Relaxed crystal structures

Li2CdGeS4 (Pmn21), relaxed in PBE:
{"group": "Pmn2_1", "cell": {"a": 7.837, "b": 6.905, "c": 6.455}, "sites": [["Li", "4b", 0.2463, 0.1717, 0], ["Cd", "2a", 0, 0.3514, 0.4981], ["Ge", "2a", 0, 0.6738, 1.0004], ["S", "2a", 0, 0.3639, 0.897], ["S", "2a", 0, 0.6925, 0.3479], ["S", "4b", 0.2295, 0.8331, 0.8792]]}

KLaGeS4 (P21), relaxed in PBE:
{"group": "P2_1", "cell": {"a": 6.771, "b": 6.842, "c": 8.854, "beta": 106.87}, "sites": [["La", "2a", 0.7307, 0.23, 0.0538], ["K", "2a", 0.7678, 0.2484, 0.5661], ["Ge", "2a", 0.276, 0.2635, 0.1797], ["S", "2a", 0.0777, 0.2658, 0.3384], ["S", "2a", 0.0824, 0.3182, 0.9308], ["S", "2a", 0.5153, 0.4996, 0.2269], ["S", "2a", 0.4726, 0.9949, 0.2088]]}

CsLaGeS4 (P21), relaxed in PBE:
{"group": "P2_1", "cell": {"a": 6.776, "b": 6.948, "c": 9.571, "beta": 107.84}, "sites": [["La", "2a", 0.7315, 0.23, 0.0488], ["Cs", "2a", 0.7692, 0.2551, 0.5653], ["Ge", "2a", 0.2823, 0.2654, 0.1674], ["S", "2a", 0.0877, 0.2612, 0.3155], ["S", "2a", 0.0808, 0.3239, 0.9378], ["S", "2a", 0.5216, 0.4994, 0.2098], ["S", "2a", 0.4773, 0.999, 0.1912]]}

Cs2MgGeS4 (C2), relaxed in PBE:
{"group": "C2", "cell": {"a": 7.814, "b": 12.39, "c": 6.08, "beta": 112.72}, "sites": [["Cs", "2a", 0, 0.356, 0], ["Cs", "2b", 0, 0.6445, 0.5], ["Ge", "2a", 0, -0.0034, 0], ["Mg", "2b", 0, 0.0056, 0.5], ["S", "4c", 0.1803, 0.0996, 0.8726], ["S", "4c", 0.8225, 0.8996, 0.6809]]}

Cs2CdGeS4 (C2), relaxed in PBE:
{"group": "C2", "cell": {"a": 7.894, "b": 12.216, "c": 6.363, "beta": 114.24}, "sites": [["Cs", "2a", 0, 0.356, 0], ["Cs", "2b", 0, 0.6407, 0.5], ["Ge", "2a", 0, -0.0083, 0], ["Cd", "2b", 0, 0.0066, 0.5], ["S", "4c", 0.1834, 0.0975, 0.89], ["S", "4c", 0.8224, 0.8936, 0.6873]]}

CsAlGe2S6 (P1), relaxed in PBE:
{"group": "P1", "cell": {"a": 6.509, "b": 6.609, "c": 6.605, "alpha": 101.06, "beta": 99.36, "gamma": 101.06}, "sites": [["Cs", "1a", 0, 0, 0], ["Al", "1a", 0.4754, 0.214, 0.6206], ["Ge", "1a", 0.6361, 0.4612, 0.2052], ["Ge", "1a", 0.2218, 0.6228, 0.4733], ["S", "1a", 0.1651, 0.3223, 0.582], ["S", "1a", 0.591, 0.16, 0.312], ["S", "1a", 0.3334, 0.5855, 0.1631], ["S", "1a", 0.4257, 0.8993, 0.7229], ["S", "1a", 0.7384, 0.4232, 0.8948], ["S", "1a", 0.9061, 0.7267, 0.4202]]}

CsSmGeS4 (P21), relaxed in PBE:
{"group": "P2_1", "cell": {"a": 6.637, "b": 6.866, "c": 9.525, "beta": 107.91}, "sites": [["Sm", "2a", 0.7282, 0.23, 0.0461], ["Cs", "2a", 0.7693, 0.2546, 0.5647], ["Ge", "2a", 0.2795, 0.2652, 0.1631], ["S", "2a", 0.0794, 0.2611, 0.3107], ["S", "2a", 0.0701, 0.3349, 0.9362], ["S", "2a", 0.527, 0.4994, 0.2046], ["S", "2a", 0.4808, 0.9972, 0.1856]]}

Cs4GeS4 (P42/nmc), relaxed in PBE:
{"group": "P4_2/nmc", "origin": 2, "cell": {"a": 9.698, "c": 7.304}, "sites": [["Cs", "8g", 0.25, 0.0267, 0.5942], ["Ge", "2a", 0.75, 0.25, 0.75], ["S", "8g", 0.25, 0.5562, 0.0777]]}

K2BaGeS4 (Cmc21), relaxed in PBE:
{"group": "Cmc2_1", "cell": {"a": 10.56, "b": 11.564, "c": 7.499}, "sites": [["Ge", "4a", 0, 0.2531, 0], ["S", "4a", 0, 0.3885, 0.2154], ["S", "4a", 0, 0.0737, 0.1284], ["S", "8b", 0.1735, 0.2708, 0.8284], ["Ba", "4a", 0, 0.19, 0.503], ["K", "8b", 0.2871, 0.0333, 0.9983]]}

K2BaGeS4 (Cc), relaxed in PBE:
{"group": "Cc", "cell": {"a": 10.582, "b": 11.381, "c": 7.73, "beta": 89.43}, "sites": [["Ge", "4a", 0, 0.2634, 0], ["S", "4a", -0.0062, 0.4033, 0.2089], ["S", "4a", 0.0023, 0.0831, 0.1217], ["S", "4a", 0.1737, 0.2794, 0.8343], ["S", "4a", 0.825, 0.2909, 0.8382], ["K", "4a", 0.0025, 0.1843, 0.501], ["Ba", "4a", 0.2849, 0.0519, 1.0022], ["K", "4a", 0.718, 0.0441, 0.9932]]}

Ba2GeS4 (Ama2), relaxed in PBE:
{"group": "Ama2", "cell": {"a": 10.316, "b": 10.791, "c": 7.489}, "sites": [["Ba", "4a", 0, 0, 0], ["Ba", "4b", 0.25, 0.3195, 0.0507], ["Ge", "4b", 0.25, 0.2235, 0.5356], ["S", "8c", 0.0709, 0.2162, 0.3651], ["S", "4b", 0.25, 0.41, 0.6715], ["S", "4b", 0.25, 0.0805, 0.7567]]}

Na2CdGeS4 (Pc), relaxed in PBE:
{"group": "Pn", "cell": {"a": 8.862, "b": 7.022, "c": 6.73, "beta": 90.2}, "sites": [["Ge", "2a", 0, 0.6867, 0], ["Cd", "2a", 0.246, 0.1905, -0.0015], ["Na", "2a", 0.496, 0.6601, 0.9839], ["Na", "2a", 0.7576, 0.1815, 0.9929], ["S", "2a", 0.9906, 0.7061, 0.3326], ["S", "2a", 0.0127, 0.3815, 0.8989], ["S", "2a", 0.2108, 0.8366, 0.9002], ["S", "2a", 0.7846, 0.8071, 0.8782]]}

BaHgGeS4 (Ama2), relaxed in PBE:
{"group": "Ama2", "cell": {"a": 11.018, "b": 10.767, "c": 6.561}, "sites": [["Ba", "4a", 0, 0, 0], ["Hg", "4b", 0.25, 0.3324, 0.0561], ["Ge", "4b", 0.25, 0.2142, 0.5143], ["S", "8c", 0.0891, 0.2296, 0.3035], ["S", "4b", 0.25, 0.3947, 0.6958], ["S", "4b", 0.25, 0.0621, 0.7407]]}
